Relaxed structures from a DFT study of interstitial C near the interface of SiO2 on the polar faces of 4H-SiC

They can include metastable forms and reference structures, such as a clean host or a free molecule. Learned potentials proposed many of the starting structures, and made any amorphous part.

A periodic cell (C92H8O63Si120, charge -1, net moment 1 μB), relaxed in r2SCAN:
283
Lattice="11.0972 0 0 -0.4268 11.089 0 -0.8096 0.6209 25.9901" pbc="T T T"
C 4.104 4.605 0.555
C 8.011 1.077 0.73
C 4.97 1.657 0.67
C 6.188 6.902 0.677
C 8.33 9.063 0.699
C 10.899 0.135 0.773
C 1.93 2.398 0.803
C 10.065 3.074 0.801
C 7.078 3.924 0.769
C 1.019 5.299 0.783
C 9.249 6.099 0.801
C 0.252 8.311 0.827
C 5.365 9.844 0.804
C 2.365 10.577 0.771
C 3.245 7.654 0.91
Si 2.8 5.878 1.085
Si 6.638 2.206 1.341
Si 3.669 2.912 1.282
Si 5.763 5.154 1.282
Si 7.896 7.346 1.324
Si 7.086 10.352 1.27
Si 1.508 0.677 1.396
Si 0.653 3.594 1.425
Si 8.786 4.347 1.377
Si -0.164 6.601 1.449
Si 4.945 8.123 1.393
Si 1.953 8.849 1.41
Si 10.039 9.518 1.381
Si 4.082 11.059 1.37
Si 9.678 1.389 1.497
C 6.633 2.168 3.237
C 3.653 2.899 3.204
C 5.764 5.128 3.196
C 2.78 5.817 3.199
C 7.917 7.333 3.225
C 7.076 10.328 3.2
C 1.505 0.674 3.282
C 9.638 1.401 3.337
C 0.653 3.611 3.3
C 8.773 4.375 3.26
C -0.178 6.583 3.306
C 4.933 8.087 3.27
C 1.938 8.825 3.291
C 10.04 9.535 3.27
C 4.073 11.046 3.257
Si 5.343 3.403 3.846
Si 7.47 5.61 3.848
Si 4.465 6.341 3.833
Si 6.208 0.443 3.863
Si 3.221 1.185 3.876
Si 0.246 1.903 3.935
Si 8.335 2.649 3.887
Si 2.377 4.136 3.861
Si 10.483 4.856 3.9
Si 1.55 7.062 3.87
Si 9.622 7.813 3.888
Si 6.637 8.582 3.852
Si 3.648 9.316 3.887
Si 0.654 10.036 3.907
Si 8.763 10.764 3.901
C 6.2 0.427 5.764
C 3.212 1.174 5.782
C 0.227 1.901 5.814
C 8.326 2.642 5.776
C 5.342 3.39 5.756
C 2.368 4.117 5.777
C 10.471 4.857 5.785
C 7.471 5.606 5.751
C 4.487 6.349 5.752
C 1.52 7.081 5.776
C 9.613 7.816 5.779
C 6.628 8.575 5.755
C 3.639 9.311 5.785
C 0.646 10.039 5.801
C 8.753 10.764 5.789
Si 1.507 0.675 6.419
Si 9.605 1.404 6.393
Si 6.613 2.148 6.382
Si 3.64 2.896 6.402
Si 0.665 3.632 6.398
Si 8.754 4.371 6.377
Si 5.758 5.12 6.369
Si 2.791 5.846 6.393
Si -0.188 6.587 6.381
Si 7.895 7.334 6.37
Si 4.916 8.071 6.38
Si 1.934 8.803 6.402
Si 10.036 9.539 6.408
Si 7.044 10.287 6.402
Si 4.066 11.032 6.402
C 1.499 0.678 8.311
C 9.595 1.398 8.271
C 6.602 2.134 8.272
C 3.637 2.89 8.306
C 0.66 3.634 8.28
C 8.749 4.363 8.262
C 5.749 5.116 8.259
C 2.78 5.847 8.299
C -0.195 6.588 8.263
C 7.883 7.336 8.252
C 4.908 8.07 8.282
C 1.927 8.804 8.298
C 10.029 9.541 8.296
C 7.035 10.287 8.3
C 4.057 11.028 8.304
Si 9.181 6.118 8.839
Si 7.892 0.924 8.925
Si 1.929 2.408 8.937
Si 10.055 3.113 8.863
Si 7.011 3.864 8.85
Si 4.053 4.615 8.93
Si 1.071 5.353 8.922
Si 6.183 6.836 8.899
Si 3.208 7.571 8.927
Si 0.216 8.307 8.911
Si 8.314 9.051 8.912
Si 5.328 9.789 8.931
Si 2.351 10.529 8.927
Si -0.647 11.273 8.918
Si 4.904 1.658 8.952
C 10.059 3.099 10.727
C 6.994 3.851 10.706
C 9.172 6.121 10.691
C 7.888 0.927 10.839
C 1.918 2.414 10.845
C 4.049 4.614 10.842
C 1.062 5.347 10.835
C 6.176 6.833 10.8
C 3.202 7.572 10.836
C 0.202 8.299 10.804
C 8.306 9.048 10.809
C 5.319 9.787 10.838
C 2.337 10.529 10.816
C -0.659 11.279 10.813
C 4.892 1.654 10.885
Si 8.741 4.357 11.12
Si 1.481 0.68 11.419
Si 5.781 5.096 11.407
Si -0.249 6.565 11.409
Si 7.891 7.301 11.399
Si 1.904 8.803 11.428
Si 10.021 9.546 11.407
Si 7.03 10.282 11.447
Si 9.595 1.429 11.464
Si 6.615 2.167 11.467
Si 3.611 2.905 11.512
Si 0.612 3.626 11.466
Si 2.773 5.847 11.468
Si 4.908 8.063 11.473
Si 4.03 11.001 11.488
C 8.74 4.34 12.846
C 1.478 0.68 13.277
C 5.818 5.083 13.292
C -0.284 6.535 13.313
C 7.902 7.272 13.296
C 1.876 8.799 13.301
C 10.017 9.56 13.278
C 7.023 10.279 13.334
C 9.585 1.453 13.447
C 6.621 2.175 13.407
C 0.565 3.627 13.418
C 2.783 5.86 13.378
C 4.915 8.055 13.418
C 4.018 10.98 13.409
C 3.584 2.922 13.477
Si 7.638 5.44 13.819
Si 8.357 2.88 13.904
Si 10.198 4.795 13.869
Si 4.551 6.3 13.941
Si 1.42 7.077 13.907
Si 9.597 7.816 13.858
Si 0.617 10.047 13.894
Si 8.729 10.778 13.942
Si 6.168 0.42 13.97
Si 3.164 1.148 13.971
Si 0.225 1.877 14.001
Si 5.347 3.413 13.98
Si 6.656 8.526 13.963
Si 3.55 9.216 14.042
Si 2.243 4.194 14.053
C 8.724 4.411 15.171
H 1.249 7.159 15.351
O 9.529 7.946 15.491
O 0.662 10.216 15.541
O 6.046 0.38 15.584
O 2.953 1.028 15.603
O 5.495 3.624 15.615
O 4.772 6.165 15.574
O 6.966 8.558 15.597
O 8.722 10.514 15.576
O 0.423 1.667 15.664
O 1.964 4.471 15.668
O 3.295 8.935 15.657
Si 8.462 9 16.128
Si 1.523 0.551 16.224
H 8.705 4.453 16.257
Si 5.153 4.91 16.539
Si 6.189 0.718 17.14
H 10.369 1.735 17.097
Si 2.354 5.118 17.111
O 2.384 6.733 17.101
Si 3.006 8.235 17.109
O 7.418 1.753 17.286
O 3.839 4.563 17.416
O 4.852 1.448 17.698
O 6.229 5.268 17.682
O 8.684 8.924 17.695
O 4.453 8.173 17.802
O 1.205 11.511 17.82
O 9.972 1.509 17.95
O 6.017 10.386 17.891
O 2 9.09 18.045
O 1.455 4.56 18.333
Si 8.558 2.133 18.368
O 8.663 3.754 18.503
O 8.872 6.445 18.709
Si 5.495 9.047 18.651
Si 8.282 7.943 18.907
Si 1.401 10.315 18.923
O 6.673 8.002 19.004
Si 4.481 2.181 19.098
O 2.905 2.516 19.173
Si 5.809 5.011 19.27
O 5.389 3.46 19.406
Si 8.631 5.037 19.495
O -0.06 10.032 19.541
Si 1.819 3.616 19.621
O 8.082 1.439 19.749
H 4.766 5.915 19.744
O 4.785 9.526 20.009
O 0.432 2.951 20.137
O 4.886 1.125 20.236
O 7.156 5.18 20.152
O 8.882 8.608 20.224
O 2.418 10.623 20.17
O 9.718 4.816 20.658
Si 9.969 9.689 20.709
Si 3.976 10.746 20.677
O 2.452 4.443 20.884
Si 8.578 1.146 21.256
Si -0.582 3.542 21.278
O 9.167 10.973 21.264
O 0.913 6.42 21.442
O 9.442 2.436 21.721
O -0.343 8.934 21.875
Si 1.614 5.107 22.117
O 7.261 0.931 22.176
O 4.441 10.717 22.225
Si 0.359 7.601 22.411
O 0.378 4.083 22.477
O 1.777 8.182 22.903
Si 5.57 11.523 23.088
O -0.796 6.859 23.303
O 2.446 5.457 23.454
O 5.209 1.583 23.878
O 4.29 8.542 24.016
O 8.948 4.52 24.105
Si 2.67 8.633 24.149
O 9.852 2.081 24.331
O 4.124 3.778 24.254
O 4.938 6.123 24.295
O 6.839 8.227 24.318
O 2.472 10.231 24.272
O 8.744 10.446 24.323
O 6.189 10.637 24.275
O 0.046 11.236 24.347
O 2.609 1.666 24.42
Si 9.766 5.912 24.494
Si 3.582 5.246 24.638
Si 4.075 2.278 24.78
Si 5.379 7.611 24.778
Si 7.378 9.701 24.832
Si 1.547 11.349 24.919
Si 9.689 11.666 24.899
Si 8.881 3.174 25.053
O 7.521 2.179 25.318
O 0.01 5.576 25.353
O 8.727 6.819 25.356
C 2.192 7.657 25.547
H 1.041 3.04 25.699
H 6.285 4.528 25.663
H -0.555 8.889 25.72
H 4.499 10.439 25.704

A periodic cell (C92H8O63Si120, charge -1, net moment 1 μB), relaxed in r2SCAN:
283
Lattice="11.0972 0 0 -0.4268 11.089 0 -0.8096 0.6209 25.9901" pbc="T T T"
C 4.055 4.631 0.532
C 4.896 1.604 0.571
C 10.909 0.107 0.673
C 7.961 1.056 0.739
C 1.898 2.358 0.739
C 0.975 5.293 0.742
C 6.146 6.896 0.709
C 3.181 7.599 0.695
C 8.308 9.043 0.702
C 10.01 3.059 0.778
C 7.02 3.906 0.773
C 9.18 6.083 0.823
C 0.217 8.269 0.845
C 5.335 9.812 0.827
C 2.362 10.434 0.909
Si 3.63 2.888 1.216
Si 2.764 5.876 1.177
Si 1.502 0.623 1.347
Si 6.574 2.174 1.315
Si 5.731 5.155 1.288
Si 7.848 7.338 1.345
Si 10.027 9.502 1.344
Si 7.053 10.323 1.278
Si 0.615 3.565 1.366
Si 8.732 4.326 1.381
Si 4.843 8.08 1.361
Si 4.066 11.025 1.387
Si 9.662 1.357 1.452
Si -0.219 6.575 1.452
Si 1.934 8.715 1.462
C 1.485 0.647 3.249
C 6.588 2.146 3.22
C 3.627 2.882 3.159
C 5.731 5.114 3.199
C 2.751 5.82 3.161
C 7.881 7.322 3.238
C 10.019 9.522 3.247
C 7.051 10.31 3.205
C 9.618 1.374 3.303
C 0.626 3.592 3.257
C 8.737 4.353 3.258
C -0.216 6.557 3.309
C 4.888 8.071 3.256
C 1.907 8.764 3.333
C 4.056 11.031 3.273
Si 5.313 3.384 3.834
Si 2.349 4.11 3.822
Si 4.447 6.337 3.836
Si 6.598 8.569 3.846
Si 6.185 0.425 3.868
Si 3.196 1.167 3.855
Si 0.225 1.877 3.904
Si 8.304 2.622 3.862
Si 10.45 4.829 3.888
Si 7.441 5.595 3.85
Si 1.503 7.038 3.896
Si 9.591 7.802 3.882
Si 3.616 9.295 3.895
Si 0.631 10.011 3.892
Si 8.743 10.743 3.889
C 5.319 3.374 5.746
C 2.349 4.108 5.745
C 4.459 6.334 5.748
C 6.182 0.412 5.766
C 3.19 1.163 5.768
C 0.208 1.886 5.79
C 8.304 2.621 5.758
C 10.448 4.836 5.775
C 7.449 5.59 5.751
C 1.496 7.051 5.788
C 9.594 7.802 5.775
C 6.601 8.56 5.752
C 3.617 9.297 5.791
C 0.626 10.024 5.793
C 8.735 10.748 5.78
Si 1.488 0.661 6.408
Si 9.587 1.388 6.381
Si 6.594 2.132 6.376
Si 3.62 2.882 6.39
Si 0.646 3.615 6.382
Si 8.733 4.351 6.369
Si 5.736 5.104 6.365
Si 2.77 5.827 6.397
Si -0.214 6.566 6.382
Si 7.874 7.322 6.367
Si 4.894 8.059 6.383
Si 1.913 8.787 6.401
Si 10.018 9.526 6.404
Si 7.027 10.272 6.399
Si 4.046 11.02 6.398
C 7.869 7.326 8.25
C 1.485 0.666 8.303
C 9.583 1.387 8.262
C 6.589 2.123 8.267
C 3.621 2.88 8.296
C 0.65 3.621 8.267
C 8.736 4.35 8.255
C 5.734 5.105 8.255
C 2.766 5.832 8.299
C -0.211 6.574 8.263
C 4.894 8.057 8.283
C 1.912 8.791 8.296
C 10.016 9.53 8.294
C 7.022 10.275 8.297
C 4.042 11.018 8.3
Si 6.999 3.853 8.846
Si 9.166 6.107 8.838
Si 7.881 0.914 8.921
Si 4.89 1.648 8.947
Si 1.917 2.396 8.932
Si 10.044 3.101 8.857
Si 4.041 4.602 8.929
Si 1.057 5.339 8.921
Si 6.171 6.825 8.899
Si 3.194 7.559 8.928
Si 0.202 8.294 8.912
Si 8.302 9.04 8.913
Si 5.316 9.779 8.93
Si 2.337 10.518 8.925
Si -0.659 11.262 8.915
C 10.055 3.092 10.723
C 6.99 3.844 10.702
C 9.165 6.114 10.691
C 7.883 0.919 10.837
C 1.913 2.406 10.843
C 4.044 4.605 10.84
C 1.055 5.338 10.835
C 6.171 6.825 10.8
C 3.197 7.563 10.837
C 0.196 8.291 10.806
C 8.3 9.041 10.812
C 5.314 9.78 10.838
C 2.331 10.521 10.816
C -0.664 11.271 10.811
C 4.886 1.647 10.88
Si 8.736 4.35 11.118
Si 1.476 0.672 11.422
Si 5.776 5.088 11.404
Si -0.255 6.557 11.413
Si 7.886 7.295 11.404
Si 1.9 8.796 11.432
Si 10.017 9.539 11.41
Si 9.592 1.423 11.463
Si 6.611 2.16 11.464
Si 3.606 2.897 11.513
Si 0.608 3.618 11.47
Si 2.768 5.839 11.469
Si 4.906 8.056 11.475
Si 7.024 10.276 11.452
Si 4.026 10.994 11.488
C 8.742 4.335 12.843
C 1.48 0.674 13.281
C 5.819 5.077 13.287
C -0.283 6.532 13.318
C 7.904 7.268 13.303
C 1.88 8.794 13.308
C 10.019 9.557 13.282
C 7.022 10.278 13.343
C 9.589 1.451 13.445
C 6.623 2.172 13.401
C 0.569 3.623 13.427
C 2.786 5.856 13.378
C 4.922 8.052 13.42
C 4.021 10.977 13.409
C 3.586 2.917 13.479
Si 7.639 5.435 13.817
Si 8.359 2.876 13.901
Si 10.198 4.79 13.871
Si 4.557 6.296 13.938
Si 1.423 7.071 13.915
Si 9.598 7.815 13.868
Si 0.621 10.043 13.904
Si 8.731 10.778 13.942
Si 6.167 0.424 13.979
Si 3.167 1.143 13.977
Si 0.23 1.871 14.009
Si 5.351 3.409 13.979
Si 6.664 8.525 13.979
Si 3.559 9.214 14.043
Si 2.25 4.192 14.062
C 8.722 4.406 15.168
H 1.26 7.148 15.361
O 9.538 7.954 15.5
O 6.029 0.424 15.594
O 2.965 1.023 15.61
O 5.511 3.62 15.613
O 4.793 6.16 15.569
O 6.988 8.57 15.613
O 0.674 10.211 15.552
O 8.734 10.53 15.575
O 0.439 1.659 15.671
O 1.994 4.479 15.681
O 3.326 8.945 15.66
Si 8.485 9.02 16.146
Si 1.54 0.543 16.243
H 8.701 4.448 16.253
Si 5.187 4.911 16.537
H 10.402 1.757 17.083
Si 2.402 5.135 17.117
O 2.446 6.751 17.105
Si 3.09 8.245 17.121
Si 6.211 0.747 17.154
O 7.441 1.787 17.279
O 3.882 4.568 17.426
O 6.277 5.281 17.664
O 8.748 8.987 17.712
O 4.883 1.452 17.776
O 4.564 8.163 17.765
O 1.237 11.507 17.842
O 10.006 1.54 17.939
O 6.083 10.407 17.871
O 2.12 9.114 18.079
O 1.507 4.593 18.349
Si 8.592 2.165 18.353
O 8.708 3.788 18.471
O 8.937 6.494 18.647
Si 5.573 9.065 18.635
Si 8.388 7.997 18.935
Si 1.499 10.328 18.961
O 6.777 8.071 19.051
Si 4.565 2.211 19.181
O 3.012 2.633 19.315
Si 5.892 5.034 19.263
O 5.515 3.475 19.423
Si 8.705 5.091 19.438
O 0.077 9.997 19.638
O 8.129 1.472 19.739
Si 1.89 3.726 19.684
H 4.836 5.922 19.739
O 4.808 9.539 19.954
O 7.246 5.242 20.125
O 0.54 2.995 20.196
O 2.516 10.695 20.18
O 4.967 1.16 20.328
O 9.055 8.576 20.266
O 9.828 4.892 20.569
Si 4.069 10.75 20.711
Si 10.093 9.692 20.805
O 2.397 4.689 20.911
Si 8.673 1.186 21.232
O 9.248 11.004 21.229
Si -0.527 3.624 21.258
O 9.509 2.503 21.669
O 1.092 6.761 21.85
O -0.268 9.054 22.08
O 7.392 0.972 22.194
Si 1.602 5.267 22.22
O 4.677 10.624 22.205
O 0.34 4.251 22.481
Si 0.228 7.727 22.839
Si 5.684 11.557 23.066
O 9.991 6.85 23.231
O 2.181 10.19 23.199
O 2.419 5.378 23.597
O 5.231 1.617 23.741
O -0.091 11.594 23.843
O 2.661 1.846 23.891
Si 1.526 11.455 23.964
O 8.77 4.544 24.127
O 1.12 8.078 24.139
O 4.824 6.282 24.245
O 9.617 2.091 24.278
O 4.321 3.834 24.311
O 6.616 8.344 24.291
O 8.774 10.368 24.313
O 3.917 8.677 24.391
O 6.253 10.787 24.354
Si 9.584 5.936 24.489
Si 4.072 2.284 24.623
Si 10.094 0.609 24.748
Si 3.636 5.24 24.65
Si 2.326 9.099 24.673
Si 5.18 7.747 24.837
Si 7.354 9.718 24.841
Si 8.72 3.186 25.047
O 7.358 2.223 25.338
O -0.107 5.68 25.298
O 8.56 6.847 25.369
C 1.819 10.698 25.524
H 1.013 2.991 25.632
H 6.23 4.529 25.667
H -0.531 8.84 25.743
H 4.486 10.461 25.727

A periodic cell (C92H8O63Si120), relaxed in r2SCAN:
283
Lattice="11.0972 0 0 -0.4268 11.089 0 -0.8096 0.6209 25.9901" pbc="T T T"
C 4.048 4.647 0.513
C 3.138 7.646 0.626
C 4.921 1.659 0.718
C 0.934 5.326 0.718
C 6.132 6.89 0.679
C 8.228 9.079 0.727
C 5.33 9.926 0.662
C 2.31 10.58 0.742
C 10.82 0.154 0.77
C 7.932 1.092 0.788
C 1.874 2.407 0.753
C 9.98 3.088 0.797
C 7.009 3.92 0.806
C 9.149 6.114 0.803
C 0.154 8.326 0.794
Si 3.627 2.909 1.234
Si 2.735 5.862 1.158
Si 5.709 5.156 1.3
Si 4.864 8.146 1.26
Si 1.873 8.849 1.338
Si 7.018 10.393 1.336
Si 1.449 0.688 1.368
Si 6.554 2.212 1.399
Si 0.586 3.601 1.377
Si 8.709 4.357 1.399
Si -0.252 6.617 1.425
Si 7.818 7.353 1.353
Si 9.96 9.54 1.379
Si 4.018 11.102 1.388
Si 9.613 1.409 1.516
C 2.729 5.865 3.119
C 3.599 2.923 3.177
C 5.709 5.142 3.201
C 7.851 7.348 3.234
C 4.864 8.121 3.172
C 1.885 8.828 3.228
C 7.013 10.344 3.224
C 1.454 0.691 3.256
C 9.585 1.417 3.347
C 6.579 2.184 3.278
C 0.602 3.632 3.261
C 8.718 4.388 3.271
C -0.244 6.598 3.281
C 9.98 9.549 3.26
C 4.017 11.049 3.261
Si 2.325 4.146 3.824
Si 4.43 6.377 3.803
Si 1.478 7.094 3.845
Si 6.569 8.597 3.839
Si 6.147 0.461 3.887
Si 3.167 1.204 3.863
Si 0.199 1.919 3.924
Si 8.283 2.663 3.909
Si 5.285 3.416 3.858
Si 10.43 4.868 3.892
Si 7.418 5.621 3.861
Si 9.562 7.829 3.887
Si 3.587 9.327 3.864
Si 0.604 10.05 3.88
Si 8.714 10.78 3.913
C 2.329 4.145 5.739
C 4.44 6.369 5.719
C 1.478 7.091 5.745
C 6.574 8.583 5.74
C 6.155 0.436 5.773
C 3.171 1.19 5.768
C 0.191 1.915 5.801
C 8.287 2.653 5.787
C 5.298 3.403 5.758
C 10.431 4.868 5.773
C 7.429 5.615 5.753
C 9.571 7.826 5.772
C 3.594 9.318 5.762
C 0.609 10.047 5.777
C 8.712 10.774 5.79
Si 1.47 0.685 6.411
Si 9.57 1.415 6.398
Si 6.573 2.159 6.391
Si 3.599 2.911 6.395
Si 0.629 3.647 6.388
Si 8.717 4.381 6.383
Si 5.715 5.133 6.365
Si 2.751 5.863 6.381
Si -0.228 6.596 6.375
Si 7.852 7.345 6.369
Si 4.87 8.084 6.377
Si 1.895 8.813 6.392
Si 10 9.548 6.406
Si 7.002 10.295 6.406
Si 4.022 11.041 6.399
C 7.855 7.346 8.246
C 1.471 0.682 8.301
C 9.571 1.404 8.27
C 6.574 2.14 8.273
C 3.605 2.898 8.295
C 0.636 3.641 8.268
C 8.724 4.372 8.26
C 5.718 5.127 8.251
C 2.753 5.855 8.283
C -0.22 6.595 8.254
C 4.879 8.076 8.273
C 1.899 8.809 8.285
C 10.005 9.547 8.291
C 7.008 10.292 8.297
C 4.026 11.032 8.297
Si 6.986 3.872 8.849
Si 9.156 6.126 8.839
Si 7.868 0.929 8.928
Si 4.875 1.663 8.949
Si 1.903 2.412 8.935
Si 10.033 3.119 8.864
Si 4.027 4.621 8.926
Si 1.047 5.358 8.919
Si 6.158 6.843 8.899
Si 3.182 7.577 8.925
Si 0.192 8.312 8.911
Si 8.291 9.057 8.914
Si 5.302 9.795 8.932
Si 2.324 10.533 8.926
Si -0.67 11.277 8.921
C 10.049 3.1 10.726
C 6.982 3.854 10.702
C 9.16 6.124 10.689
C 7.877 0.927 10.84
C 1.905 2.414 10.843
C 4.035 4.614 10.836
C 1.05 5.348 10.831
C 6.165 6.834 10.796
C 3.191 7.572 10.832
C 0.191 8.3 10.803
C 8.295 9.049 10.809
C 5.308 9.787 10.837
C 2.324 10.528 10.815
C -0.67 11.279 10.814
C 4.878 1.655 10.879
Si 8.73 4.359 11.12
Si 1.471 0.679 11.425
Si 5.769 5.096 11.405
Si -0.258 6.565 11.411
Si 7.881 7.303 11.403
Si 1.895 8.802 11.432
Si 10.012 9.547 11.413
Si 9.586 1.429 11.471
Si 6.604 2.166 11.465
Si 3.599 2.904 11.512
Si 0.602 3.626 11.471
Si 2.763 5.848 11.47
Si 4.901 8.062 11.476
Si 7.021 10.281 11.455
Si 4.02 11 11.49
C 8.74 4.336 12.845
C 1.48 0.674 13.283
C 5.817 5.075 13.286
C -0.282 6.53 13.314
C 7.904 7.267 13.3
C 1.881 8.792 13.308
C 10.019 9.556 13.284
C 7.026 10.273 13.344
C 6.622 2.169 13.4
C 0.567 3.623 13.428
C 2.785 5.855 13.38
C 4.925 8.047 13.419
C 4.022 10.975 13.411
C 9.587 1.449 13.456
C 3.586 2.916 13.475
Si 7.638 5.436 13.818
Si 8.357 2.876 13.904
Si 10.197 4.79 13.872
Si 4.558 6.291 13.944
Si 1.423 7.069 13.916
Si 9.6 7.81 13.863
Si 0.622 10.04 13.902
Si 6.173 0.416 13.975
Si 3.169 1.141 13.977
Si 0.232 1.869 14.013
Si 5.351 3.405 13.977
Si 6.667 8.52 13.981
Si 3.563 9.207 14.041
Si 8.732 10.771 13.956
Si 2.252 4.188 14.058
C 8.72 4.406 15.171
H 1.261 7.142 15.364
O 9.548 7.934 15.495
O 6.065 0.387 15.592
O 2.973 1.015 15.611
O 5.521 3.604 15.61
O 4.801 6.144 15.575
O 6.996 8.548 15.616
O 0.682 10.2 15.55
O 8.738 10.503 15.59
O 0.45 1.65 15.675
O 2.01 4.452 15.678
O 3.35 8.909 15.657
Si 1.549 0.528 16.241
Si 8.495 8.989 16.154
H 8.7 4.446 16.257
Si 5.202 4.891 16.541
H 10.432 1.724 17.067
Si 2.417 5.092 17.118
O 2.454 6.71 17.112
Si 3.125 8.192 17.108
Si 6.245 0.679 17.153
O 7.467 1.722 17.317
O 3.901 4.538 17.432
O 6.297 5.242 17.673
O 8.773 8.908 17.721
O 4.908 1.372 17.765
O 4.596 8.096 17.762
O 1.25 11.465 17.841
O 10.047 1.472 17.919
O 6.116 10.336 17.868
O 2.171 9.075 18.067
O 1.527 4.517 18.341
Si 8.639 2.079 18.37
O 8.742 3.699 18.525
Si 5.613 8.99 18.628
O 8.98 6.406 18.697
Si 8.425 7.914 18.945
Si 1.526 10.274 18.935
O 6.813 8 19.066
Si 4.595 2.141 19.16
O 3.032 2.52 19.275
Si 5.913 4.973 19.268
O 5.532 3.41 19.41
Si 8.734 5.003 19.489
Si 1.916 3.618 19.65
O 0.122 9.894 19.62
O 8.223 1.336 19.752
H 4.86 5.856 19.757
O 4.852 9.468 19.958
O 7.262 5.164 20.146
O 0.556 2.907 20.174
O 2.53 10.627 20.182
O 5.024 1.083 20.306
O 9.1 8.492 20.283
O 9.835 4.78 20.644
Si 4.087 10.684 20.666
Si -0.923 9.575 20.806
O 2.471 4.541 20.884
Si 8.772 1.044 21.235
Si -0.479 3.508 21.281
O 9.379 10.896 21.287
O 9.565 2.373 21.71
O 1.075 6.551 21.776
O -0.147 8.91 22.063
O 7.479 0.714 22.175
Si 1.694 5.106 22.197
O 4.592 10.565 22.215
O 0.439 4.089 22.499
Si 0.197 7.497 22.75
Si 5.64 11.602 22.917
O 9.911 6.734 23.157
O 5.295 1.807 23.385
O 2.595 5.309 23.515
O 8.696 4.51 24.127
O 1.1 7.683 24.086
O 2.061 9.979 24.249
O 2.754 1.474 24.327
O 9.655 2.107 24.326
O 5.07 5.992 24.305
O 3.839 8.168 24.262
O 6.523 8.425 24.256
O 8.56 10.509 24.335
O -0.071 11.383 24.333
O 5.996 10.891 24.445
O 4.246 3.57 24.454
Si 9.5 5.902 24.473
H 3.991 10.4 24.547
Si 3.743 5.043 24.638
Si 4.303 1.934 24.761
Si 5.245 7.527 24.804
Si 2.325 8.479 24.765
Si 9.987 0.629 24.899
Si 7.209 9.779 24.893
Si 1.454 11.33 24.87
Si 8.699 3.18 25.075
C 4.512 11.053 25.226
O -0.196 5.657 25.296
O 8.478 6.843 25.333
O 7.347 2.199 25.37
H 1 3.038 25.645
H 6.219 4.5 25.703
H -0.678 8.903 25.688
